Relaxed structures: R-3m PtCoO2(0001) on Pm-3m LiTl(110)

12 cells of PtCoO2(0001) on 5 of LiTl(110), with [2-1-10] along [1-1-2]; the film is strained by +1.5% and −0.5% in the plane and +0.0% along its normal. The learned potential PET-MAD placed the film on the substrate, for up to three pairs of terminations. DFT then relaxed up to 6 Å on each side of the interface, with the rest of the substrate held and the rest of the film rigid, and the same atoms of each slab alone.

The interface (24 Co, 25 Li, 48 O, 24 Pt and 25 Tl atoms), relaxed in r2SCAN+rVV10:
146
Lattice="-6.8595 4.8504 0 -3.4298 -9.7008 0 0 0 35.84" pbc="T T F"
Li -6.871 -4.849 6.998
Li -3.442 -4.849 6.998
Li -6.871 0.001 6.998
Li -3.442 0.001 6.998
Li -0.012 0.001 6.998
Tl -5.156 -7.274 7.109
Tl -8.586 -2.424 7.109
Tl -5.156 -2.424 7.109
Tl -1.726 -2.424 7.109
Tl -5.156 2.427 7.109
Tl -8.583 -4.846 9.375
Tl -5.153 -4.846 9.375
Tl -1.723 -4.846 9.375
Tl -5.153 0.004 9.375
Tl -1.723 0.004 9.375
Li -3.436 -7.272 9.563
Li -6.866 -2.422 9.563
Li -3.436 -2.422 9.563
Li -6.866 2.429 9.563
Li -3.436 2.429 9.563
Tl -5.145 -7.276 11.863
Li -6.859 -4.85 11.863
Li -3.43 -4.85 11.863
Tl -8.574 -2.425 11.863
Tl -5.145 -2.425 11.863
Tl -1.715 -2.425 11.863
Li -6.859 0 11.863
Li -3.43 0 11.863
Li 0 0 11.863
Tl -5.145 2.425 11.863
Li -3.56 -7.219 14.266
Tl -8.612 -4.79 14.277
Tl -5.176 -4.811 14.299
Li -3.314 -2.443 14.304
Tl -5.162 -0.152 14.291
Tl -8.541 -0.045 14.258
Tl -1.661 0.03 14.301
Li -6.788 2.406 14.281
Li -3.547 2.362 14.322
Li -6.901 -2.463 14.402
Tl -1.546 -2.101 16.639
Tl -5.621 -6.787 16.708
Tl -4.829 -2.689 16.692
Tl -9.23 -2.472 16.736
Tl -5.293 1.699 16.73
Li -3.08 0.032 16.919
Li -9.8 -5.161 16.984
Li -2.708 -4.61 16.969
Li -7.129 -4.305 16.985
Li -6.961 -0.75 16.968
Pt -3.719 -1.502 18.94
Pt -1.203 -0.361 18.907
Pt -3.434 1.398 18.944
Pt -4.233 -7.178 18.989
Pt -6.512 -5.566 18.992
Pt -4.088 -4.279 18.961
Pt -8.83 -3.93 18.987
Pt -1.466 -3.171 19.029
Pt -6.304 -2.646 18.956
Pt -8.582 -1.071 18.98
Pt -5.952 0.211 18.974
Pt -5.723 2.995 19.022
O -4.288 -7.152 21.142
O -6.311 -2.698 21.141
O -3.723 -1.48 21.134
O -1.151 -0.269 21.138
O -3.434 1.344 21.14
O -6.589 -5.521 21.163
O -4.007 -4.329 21.156
O -8.861 -3.926 21.157
O -1.437 -3.122 21.159
O -8.58 -1.075 21.162
O -6.013 0.122 21.159
O -5.73 2.97 21.158
Co -2.668 -7.276 22.098
Co -4.957 -5.659 22.099
Co -2.388 -4.449 22.11
Co -7.246 -4.04 22.106
Co -4.671 -2.828 22.086
Co -2.101 -1.612 22.087
Co -6.959 -1.212 22.103
Co -4.385 0 22.092
Co -1.813 1.211 22.09
Co -6.673 1.614 22.102
Co -4.098 2.832 22.097
Co -6.392 4.45 22.102
O -3.621 -8.613 23.064
O -5.907 -7 23.063
O -3.334 -5.791 23.066
O -8.193 -5.382 23.069
O -5.613 -4.166 23.064
O -3.051 -2.95 23.062
O -7.908 -2.551 23.068
O -5.329 -1.34 23.061
O -2.757 -0.126 23.059
O -7.617 0.279 23.07
O -5.045 1.49 23.063
O -7.34 3.108 23.063
Pt -3.62 -8.615 25.063
Pt -5.906 -6.998 25.063
Pt -3.334 -5.785 25.063
Pt -8.193 -5.381 25.063
Pt -5.62 -4.169 25.063
Pt -3.048 -2.956 25.063
Pt -7.907 -2.552 25.063
Pt -5.335 -1.339 25.063
Pt -2.762 -0.127 25.063
Pt -7.621 0.278 25.063
Pt -5.049 1.49 25.063
Pt -7.335 3.107 25.063
O -3.62 -8.616 27.034
O -5.906 -6.999 27.034
O -3.334 -5.786 27.034
O -8.193 -5.382 27.034
O -5.621 -4.169 27.034
O -3.048 -2.957 27.034
O -7.907 -2.553 27.034
O -5.335 -1.34 27.034
O -2.763 -0.127 27.034
O -7.621 0.277 27.034
O -5.049 1.489 27.034
O -7.335 3.106 27.034
Co -4.28 -7.123 28.025
Co -6.566 -5.507 28.025
Co -3.994 -4.294 28.025
Co -8.853 -3.89 28.025
Co -1.422 -3.081 28.025
Co -6.281 -2.677 28.025
Co -3.708 -1.465 28.025
Co -8.567 -1.06 28.025
Co -1.136 -0.252 28.025
Co -5.995 0.152 28.025
Co -3.422 1.365 28.025
Co -5.709 2.982 28.025
O -2.657 -7.252 28.89
O -4.943 -5.635 28.89
O -2.371 -4.423 28.89
O -7.23 -4.019 28.89
O -4.657 -2.806 28.89
O -2.085 -1.593 28.89
O -6.944 -1.189 28.89
O -4.371 0.023 28.89
O -1.799 1.236 28.89
O -6.658 1.64 28.89
O -4.086 2.853 28.89
O -6.372 4.47 28.89

The strained slab of R-3m PtCoO2(0001) alone (24 Co, 48 O and 24 Pt atoms), relaxed in r2SCAN+rVV10:
96
Lattice="-6.8595 4.8504 0 -3.4298 -9.7008 0 0 0 23.04" pbc="T T F"
Pt -4.291 -7.156 6.628
Pt -6.578 -5.539 6.628
Pt -4.005 -4.327 6.628
Pt -8.864 -3.923 6.628
Pt -1.433 -3.114 6.628
Pt -6.292 -2.71 6.628
Pt -3.72 -1.497 6.628
Pt -8.578 -1.093 6.628
Pt -1.147 -0.285 6.628
Pt -6.006 0.119 6.628
Pt -3.434 1.332 6.628
Pt -5.72 2.949 6.628
O -4.298 -7.154 8.676
O -6.585 -5.538 8.676
O -4.013 -4.325 8.676
O -8.871 -3.921 8.676
O -1.44 -3.112 8.676
O -6.299 -2.708 8.676
O -3.727 -1.496 8.676
O -8.586 -1.091 8.676
O -1.155 -0.283 8.676
O -6.013 0.121 8.676
O -3.441 1.334 8.676
O -5.728 2.951 8.676
Co -2.674 -7.282 9.634
Co -4.96 -5.665 9.634
Co -2.388 -4.452 9.634
Co -7.247 -4.048 9.634
Co -4.674 -2.835 9.634
Co -2.102 -1.623 9.634
Co -6.961 -1.219 9.634
Co -4.388 -0.006 9.634
Co -1.816 1.207 9.634
Co -6.675 1.611 9.634
Co -4.103 2.823 9.634
Co -6.389 4.44 9.634
O -3.621 -8.621 10.601
O -5.908 -7.005 10.601
O -3.335 -5.792 10.601
O -8.194 -5.388 10.601
O -5.622 -4.175 10.601
O -3.05 -2.963 10.601
O -7.908 -2.558 10.601
O -5.336 -1.346 10.601
O -2.764 -0.133 10.601
O -7.623 0.271 10.601
O -5.05 1.484 10.601
O -7.337 3.1 10.601
Pt -3.622 -8.625 12.603
Pt -5.908 -7.008 12.603
Pt -3.336 -5.795 12.603
Pt -8.195 -5.391 12.603
Pt -5.622 -4.178 12.603
Pt -3.05 -2.966 12.603
Pt -7.909 -2.562 12.603
Pt -5.337 -1.349 12.603
Pt -2.764 -0.137 12.603
Pt -7.623 0.268 12.603
Pt -5.051 1.48 12.603
Pt -7.337 3.097 12.603
O -3.622 -8.626 14.574
O -5.909 -7.009 14.574
O -3.336 -5.796 14.574
O -8.195 -5.392 14.574
O -5.623 -4.179 14.574
O -3.05 -2.967 14.574
O -7.909 -2.563 14.574
O -5.337 -1.35 14.574
O -2.765 -0.137 14.574
O -7.623 0.267 14.574
O -5.051 1.479 14.574
O -7.338 3.096 14.574
Co -4.282 -7.133 15.565
Co -6.569 -5.517 15.565
Co -3.996 -4.304 15.565
Co -8.855 -3.9 15.565
Co -1.424 -3.091 15.565
Co -6.283 -2.687 15.565
Co -3.71 -1.475 15.565
Co -8.569 -1.07 15.565
Co -1.138 -0.262 15.565
Co -5.997 0.142 15.565
Co -3.425 1.355 15.565
Co -5.711 2.972 15.565
O -2.659 -7.262 16.431
O -4.945 -5.645 16.431
O -2.373 -4.433 16.431
O -7.232 -4.029 16.431
O -4.659 -2.816 16.431
O -2.087 -1.603 16.431
O -6.946 -1.199 16.431
O -4.373 0.013 16.431
O -1.801 1.226 16.431
O -6.66 1.63 16.431
O -4.088 2.843 16.431
O -6.374 4.46 16.431

The interface (24 Co, 25 Li, 48 O, 24 Pt and 25 Tl atoms), relaxed in r2SCAN+rVV10:
146
Lattice="-6.8595 4.8504 0 -3.4298 -9.7008 0 0 0 35.84" pbc="T T F"
Li -6.871 -4.849 7.082
Li -3.442 -4.849 7.082
Li -6.871 0.001 7.082
Li -3.442 0.001 7.082
Li -0.012 0.001 7.082
Tl -5.156 -7.274 7.192
Tl -8.586 -2.424 7.192
Tl -5.156 -2.424 7.192
Tl -1.726 -2.424 7.192
Tl -5.156 2.427 7.192
Tl -8.583 -4.846 9.458
Tl -5.153 -4.846 9.458
Tl -1.723 -4.846 9.458
Tl -5.153 0.004 9.458
Tl -1.723 0.004 9.458
Li -3.436 -7.272 9.646
Li -6.866 -2.422 9.646
Li -3.436 -2.422 9.646
Li -6.866 2.429 9.646
Li -3.436 2.429 9.646
Tl -5.145 -7.276 11.946
Li -6.859 -4.85 11.946
Li -3.43 -4.85 11.946
Tl -8.574 -2.425 11.946
Tl -5.145 -2.425 11.946
Tl -1.715 -2.425 11.946
Li -6.859 0 11.946
Li -3.43 0 11.946
Li 0 0 11.946
Tl -5.145 2.425 11.946
Li -3.407 2.407 14.103
Li -3.465 -2.454 14.228
Li -6.885 -2.424 14.2
Li -3.413 -7.322 14.288
Li -6.913 2.437 14.286
Tl -8.532 -4.812 14.371
Tl -1.738 -0.077 14.389
Tl -8.552 -0.007 14.375
Tl -5.151 -4.89 14.484
Tl -5.119 0.016 14.452
Tl -5.057 2.536 16.415
Tl -5.266 -7.428 16.487
Tl -5.325 -2.425 16.524
Tl -1.973 -2.589 16.695
Tl -8.562 -2.323 16.698
Li -0.069 -0.105 17.027
Li -3.519 0.011 17.535
Li -3.859 -5.111 17.585
Li -7.034 -5.004 17.76
Li -6.569 0.481 17.759
O -3.477 -9.64 18.823
O -3.2 -6.777 18.819
O -8.036 -6.384 18.802
O -5.456 -5.191 18.799
O -2.918 -3.992 18.828
O -7.765 -3.589 18.812
O -2.634 -1.148 18.806
O -7.478 -0.751 18.826
O -4.911 0.446 18.793
O -2.343 1.656 18.822
O -7.212 2.046 18.793
O -5.192 -2.367 18.861
Co -4.141 -8.156 19.793
Co -6.42 -6.546 19.805
Co -8.726 -4.917 19.808
Co -6.135 -3.703 19.821
Co -3.569 -2.496 19.811
Co -8.43 -2.087 19.814
Co -0.997 -1.285 19.79
Co -5.857 -0.887 19.823
Co -3.283 0.333 19.84
Co -8.153 0.731 19.819
Co -5.567 1.957 19.796
Co -3.854 -5.326 19.861
O -4.807 -6.677 20.775
O -2.229 -5.46 20.785
O -7.087 -5.051 20.765
O -4.517 -3.827 20.787
O -9.38 -3.424 20.765
O -1.945 -2.619 20.765
O -6.808 -2.222 20.777
O -4.229 -1.008 20.78
O -1.653 0.201 20.765
O -6.513 0.621 20.765
O -3.95 1.833 20.768
O -6.237 3.433 20.756
Pt -4.808 -6.673 22.767
Pt -2.232 -5.458 22.772
Pt -7.091 -5.052 22.763
Pt -4.521 -3.833 22.772
Pt -9.38 -3.432 22.762
Pt -1.947 -2.623 22.762
Pt -6.807 -2.222 22.768
Pt -4.233 -1.009 22.769
Pt -1.658 0.202 22.763
Pt -6.517 0.614 22.763
Pt -3.95 1.827 22.764
Pt -6.237 3.435 22.759
O -4.808 -6.669 24.761
O -2.235 -5.456 24.761
O -7.094 -5.052 24.761
O -4.522 -3.839 24.761
O -9.381 -3.435 24.761
O -1.95 -2.627 24.761
O -6.808 -2.223 24.761
O -4.236 -1.01 24.761
O -1.664 0.203 24.761
O -6.522 0.607 24.761
O -3.95 1.819 24.761
O -6.237 3.436 24.761
Co -3.468 -9.626 25.716
Co -5.755 -8.009 25.716
Co -3.182 -6.796 25.716
Co -8.041 -6.392 25.716
Co -5.469 -5.179 25.716
Co -2.897 -3.967 25.716
Co -7.755 -3.563 25.716
Co -5.183 -2.35 25.716
Co -2.611 -1.137 25.716
Co -7.47 -0.733 25.716
Co -4.897 0.479 25.716
Co -7.184 2.096 25.716
O -4.131 -8.136 26.647
O -6.417 -6.519 26.647
O -3.845 -5.306 26.647
O -8.704 -4.902 26.647
O -6.131 -3.69 26.647
O -3.559 -2.477 26.647
O -8.418 -2.073 26.647
O -0.987 -1.264 26.647
O -5.846 -0.86 26.647
O -3.273 0.352 26.647
O -8.132 0.757 26.647
O -5.56 1.969 26.647
Pt -4.131 -8.12 28.745
Pt -6.417 -6.503 28.745
Pt -3.845 -5.29 28.745
Pt -8.704 -4.886 28.745
Pt -6.131 -3.674 28.745
Pt -3.559 -2.461 28.745
Pt -8.418 -2.057 28.745
Pt -0.987 -1.248 28.745
Pt -5.846 -0.844 28.745
Pt -3.273 0.368 28.745
Pt -8.132 0.773 28.745
Pt -5.56 1.985 28.745

The strained slab of R-3m PtCoO2(0001) alone (24 Co, 48 O and 24 Pt atoms), relaxed in r2SCAN+rVV10:
96
Lattice="-6.8595 4.8504 0 -3.4298 -9.7008 0 0 0 23.04" pbc="T T F"
O -3.476 -9.646 6.59
O -5.763 -8.029 6.59
O -3.191 -6.817 6.59
O -8.05 -6.413 6.59
O -5.477 -5.2 6.59
O -2.905 -3.987 6.59
O -7.764 -3.583 6.59
O -5.192 -2.37 6.59
O -2.619 -1.158 6.59
O -7.478 -0.754 6.59
O -4.906 0.459 6.59
O -7.192 2.076 6.59
Co -4.14 -8.16 7.468
Co -6.427 -6.543 7.468
Co -3.854 -5.331 7.468
Co -8.713 -4.926 7.468
Co -6.141 -3.714 7.468
Co -3.569 -2.501 7.468
Co -8.428 -2.097 7.468
Co -0.996 -1.288 7.468
Co -5.855 -0.884 7.468
Co -3.283 0.328 7.468
Co -8.142 0.733 7.468
Co -5.569 1.945 7.468
O -4.801 -6.668 8.465
O -2.228 -5.456 8.464
O -7.087 -5.051 8.465
O -4.515 -3.839 8.464
O -9.374 -3.435 8.464
O -1.942 -2.626 8.464
O -6.802 -2.222 8.464
O -4.229 -1.009 8.464
O -1.657 0.203 8.464
O -6.516 0.607 8.464
O -3.943 1.82 8.464
O -6.23 3.437 8.465
Pt -4.802 -6.669 10.443
Pt -2.229 -5.456 10.443
Pt -7.088 -5.052 10.443
Pt -4.516 -3.84 10.443
Pt -9.375 -3.435 10.443
Pt -1.944 -2.627 10.443
Pt -6.802 -2.223 10.443
Pt -4.23 -1.01 10.443
Pt -1.658 0.203 10.443
Pt -6.517 0.607 10.443
Pt -3.944 1.819 10.443
Pt -6.231 3.436 10.443
O -4.803 -6.669 12.446
O -2.23 -5.456 12.446
O -7.089 -5.052 12.446
O -4.517 -3.839 12.446
O -9.376 -3.435 12.446
O -1.945 -2.627 12.446
O -6.803 -2.222 12.446
O -4.231 -1.01 12.446
O -1.659 0.203 12.446
O -6.518 0.607 12.446
O -3.945 1.82 12.446
O -6.232 3.436 12.446
Co -3.463 -9.625 13.402
Co -5.75 -8.009 13.402
Co -3.177 -6.796 13.402
Co -8.036 -6.392 13.402
Co -5.464 -5.179 13.402
Co -2.892 -3.967 13.402
Co -7.75 -3.562 13.402
Co -5.178 -2.35 13.402
Co -2.606 -1.137 13.402
Co -7.465 -0.733 13.402
Co -4.892 0.48 13.402
Co -7.179 2.096 13.402
O -4.126 -8.136 14.333
O -6.412 -6.519 14.333
O -3.84 -5.306 14.333
O -8.699 -4.902 14.333
O -6.126 -3.69 14.333
O -3.554 -2.477 14.333
O -8.413 -2.073 14.333
O -0.982 -1.264 14.333
O -5.84 -0.86 14.333
O -3.268 0.352 14.333
O -8.127 0.757 14.333
O -5.555 1.969 14.333
Pt -4.126 -8.12 16.431
Pt -6.412 -6.503 16.431
Pt -3.84 -5.29 16.431
Pt -8.699 -4.886 16.431
Pt -6.126 -3.673 16.431
Pt -3.554 -2.461 16.431
Pt -8.413 -2.057 16.431
Pt -0.982 -1.248 16.431
Pt -5.84 -0.844 16.431
Pt -3.268 0.369 16.431
Pt -8.127 0.773 16.431
Pt -5.555 1.985 16.431
